Relaxed structures from a DFT study of these cases:
- a large monolayer island on the (111) surface of Al (Fm-3m); unreconstructed, the B step (close-packed, with a triangular microfacet) and the open step along [11-2]
- the A step (close-packed, with a square microfacet) on the (111) surface of Al (Fm-3m); unreconstructed, one layer high
- the B step (close-packed, with a triangular microfacet) on the (111) surface of Al (Fm-3m); unreconstructed, one layer high
- the open step along [11-2] on the (111) surface of Al (Fm-3m); unreconstructed, one layer high

They can include metastable forms, forms that only their symmetry keeps from distorting, and reference structures, such as a clean host or a free molecule. Many lattices were held, and may come from another functional.

A slab (56 Al atoms), relaxed in PBEsol:
56
Lattice="4.9202 0 0 -1.6401 14.3914 0 0 0 24.6" pbc="T T F"
Al 1.181 4.79 6.073
Al 3.649 6.062 6.264
Al 1.203 7.516 6.509
Al 3.676 8.851 6.695
Al 1.227 10.264 6.901
Al -1.229 11.637 7.119
Al 1.235 13.026 7.343
Al 0.417 0.017 7.558
Al 2.878 1.397 7.758
Al 0.417 2.798 7.856
Al 2.893 4.178 8.207
Al 0.413 5.652 8.557
Al 2.876 7.056 8.786
Al 0.411 8.476 9.014
Al 2.877 9.863 9.219
Al 0.414 11.268 9.448
Al 2.871 12.66 9.666
Al 0.409 14.061 9.891
Al 4.51 1.065 10.087
Al 2.033 2.46 10.289
Al -0.406 3.839 10.522
Al 2.069 5.256 10.771
Al -0.412 6.68 11.05
Al 2.045 8.106 11.293
Al -0.42 9.513 11.53
Al 2.045 10.902 11.754
Al -0.411 12.305 11.977
Al 2.049 13.695 12.183
Al 1.231 0.697 12.417
Al 3.691 2.087 12.623
Al 1.235 3.489 12.846
Al 3.7 4.879 13.07
Al 1.235 6.286 13.307
Al 3.692 7.712 13.55
Al 1.211 9.136 13.829
Al 3.686 10.552 14.078
Al 1.248 11.932 14.311
Al -1.23 13.326 14.513
Al 2.871 0.331 14.709
Al 0.409 1.732 14.934
Al 2.866 3.123 15.152
Al 0.403 4.528 15.381
Al 2.869 5.916 15.586
Al 0.404 7.335 15.814
Al 2.867 8.739 16.043
Al 0.387 10.214 16.393
Al 2.863 11.593 16.744
Al 0.402 12.994 16.842
Al 2.863 14.375 17.042
Al 2.045 1.365 17.257
Al 4.509 2.755 17.481
Al 2.054 4.127 17.699
Al -0.396 5.54 17.905
Al 2.077 6.876 18.091
Al -0.369 8.329 18.336
Al 2.099 9.601 18.527
